Relaxed surfaces of Ti8ON4 (P-4m2)

Miller indices refer to the conventional cell with roughly a = 4.2 Å, c = 8.6 Å. A slab's termination, or an adsorbate's site, needn't be the most stable one. Unless it was free, the lattice is the bulk crystal's, which may come from another functional.

A (100) slab (12 N, 3 O and 24 Ti atoms), relaxed in r2SCAN with the first 19 atoms held:
39
Lattice="4.1902 0 0 0 8.52 0 0 0 25.1754" pbc="T T F"
N 2.095 4.193 5.966
N 0 6.363 5.966
Ti 2.095 6.243 6.145
Ti 2.095 2.159 6.192
Ti 0 4.37 6.213
Ti 0 8.364 6.22
Ti 2.095 0.061 8.151
Ti 0 2.127 8.163
N 2.095 2.121 8.224
Ti 2.095 4.161 8.183
N 0 4.256 8.216
Ti 0 6.377 8.203
O 0 8.517 8.241
Ti 2.095 2.186 10.29
N 2.095 4.26 10.29
Ti 0 4.397 10.29
Ti 2.095 6.334 10.29
N 0 6.392 10.29
Ti 0 8.416 10.29
Ti 2.095 0.12 12.347
Ti 0 2.12 12.343
O 0 0.006 12.384
N 2.095 2.135 12.387
Ti 2.095 4.124 12.39
N 0 4.264 12.377
Ti 0 6.404 12.386
N 0 6.429 14.444
Ti 2.095 2.179 14.489
N 2.095 4.263 14.459
Ti 0 4.393 14.466
Ti 2.095 6.353 14.488
Ti 0 8.482 14.48
Ti 2.095 0.22 16.411
Ti 0 6.419 16.449
Ti 0 2.196 16.507
Ti 2.095 4.172 16.461
O 0 0.03 16.673
N 2.095 2.199 16.706
N 0 4.357 16.694

A (100) slab with CO added as an adsorbate (1 C, 24 N, 7 O and 48 Ti atoms), relaxed in r2SCAN with the first 40 atoms held:
80
Lattice="8.3803 0 0 0 8.52 0 0 0 25.1754" pbc="T T F"
O 0 0.025 6
O 4.19 0.025 6
N 2.095 2.193 5.966
N 6.285 2.193 5.966
N 0 4.351 5.975
N 4.19 4.351 5.975
Ti 0 2.191 6.167
Ti 4.19 2.191 6.167
Ti 2.095 4.167 6.206
Ti 6.285 4.167 6.206
Ti 0 6.414 6.219
Ti 4.19 6.414 6.219
Ti 2.095 0.212 6.265
Ti 6.285 0.212 6.265
Ti 2.095 2.182 8.181
Ti 6.285 2.182 8.181
N 2.095 4.26 8.211
N 6.285 4.26 8.211
Ti 0 4.389 8.201
Ti 4.19 4.389 8.201
Ti 2.095 6.344 8.182
Ti 6.285 6.344 8.182
N 0 6.42 8.225
N 4.19 6.42 8.225
Ti 0 8.469 8.189
Ti 4.19 8.469 8.189
O 0 0 10.29
O 4.19 0 10.29
Ti 2.095 0.104 10.29
Ti 6.285 0.104 10.29
Ti 0 2.126 10.29
N 2.095 2.128 10.29
Ti 4.19 2.126 10.29
N 6.285 2.128 10.29
Ti 2.095 4.123 10.29
Ti 6.285 4.123 10.29
N 0 4.26 10.29
N 4.19 4.26 10.29
Ti 0 6.394 10.29
Ti 4.19 6.394 10.29
Ti 2.099 2.172 12.397
Ti 6.277 2.191 12.383
N 2.096 4.251 12.373
N 6.283 4.261 12.375
Ti 0.008 4.386 12.386
Ti 4.181 4.386 12.384
Ti 2.096 6.326 12.361
Ti 6.288 6.34 12.368
N 0.002 6.387 12.369
N 4.192 6.389 12.366
Ti 0.041 8.407 12.376
Ti 4.156 8.41 12.379
N 6.274 2.119 14.445
N 4.188 4.263 14.448
Ti 0.013 6.375 14.44
Ti 4.171 6.381 14.443
O 0.008 8.511 14.449
Ti 6.282 0.057 14.464
N 2.085 2.113 14.485
Ti 4.185 2.118 14.518
Ti 8.362 2.128 14.495
Ti 2.092 4.15 14.481
Ti 6.285 4.159 14.474
N 0.005 4.26 14.455
O 4.201 8.504 14.455
Ti 2.106 0.063 14.62
Ti 0.013 4.371 16.444
Ti 4.176 4.387 16.427
Ti 6.313 2.188 16.452
Ti 6.277 6.228 16.506
Ti 2.07 6.317 16.531
Ti 0.016 8.34 16.478
Ti 4.111 8.35 16.51
Ti 2.175 2.171 16.559
N 2.096 4.207 16.705
N 6.283 4.201 16.688
N 8.328 6.347 16.655
N 4.213 6.364 16.652
C 2.033 8.466 16.867
O 2.845 0.759 17.766
